Relaxed structures from a DFT study of a free-standing (101) film of 6 cation layers cut from rutile (P42/mnm) TiO2; at +2% biaxial strain, bare

They can include metastable forms, forms that only their symmetry keeps from distorting, and reference structures, such as a clean host or a free molecule. Many lattices were held, and may come from another functional. Learned potentials proposed many of the starting structures, and made any amorphous part.

A bulk crystal (TiO2), relaxed in r2SCAN+rVV10 with the lattice of the film's plane held:
{"group": "P2_1/c", "cell": {"a": 2.937, "b": 4.676, "c": 5.409, "beta": 121.13}, "sites": [["O", "4e", 0.3081, 0.6928, 0.3035], ["Ti", "2a", 0, 0, 0]]}

A film (24 O and 12 Ti atoms), relaxed in r2SCAN+rVV10:
36
Lattice="4.6756 0 0 0 5.5605 0 0 0 27.6" pbc="T T F"
O 3.652 1.032 6.99
O 3.373 3.813 6.987
Ti 4.435 2.454 7.759
Ti 2.589 5.233 7.76
O 1.411 1.401 8.391
O 0.939 4.181 8.393
O 3.749 2.61 9.421
O 3.273 5.389 9.421
Ti 2.19 1.471 10.072
Ti 0.157 4.249 10.073
O 0.913 0.227 10.853
O 1.433 3.006 10.855
O 3.232 1.459 11.83
O 3.791 4.239 11.832
Ti 4.554 0.309 12.59
Ti 2.471 3.088 12.591
O 0.898 1.828 13.305
O 1.45 4.608 13.305
O 3.786 0.316 14.295
O 3.236 3.096 14.295
Ti 0.129 1.839 15.009
Ti 2.214 4.621 15.009
O 1.452 0.684 15.769
O 0.894 3.464 15.767
O 3.772 1.916 16.747
O 3.251 4.697 16.745
Ti 2.495 0.674 17.529
Ti 4.527 3.456 17.527
O 1.413 2.315 18.179
O 0.936 5.094 18.179
O 3.274 0.743 19.209
O 3.747 3.523 19.207
Ti 2.097 2.471 19.84
Ti 0.251 5.25 19.841
O 1.033 1.112 20.61
O 1.314 3.892 20.613
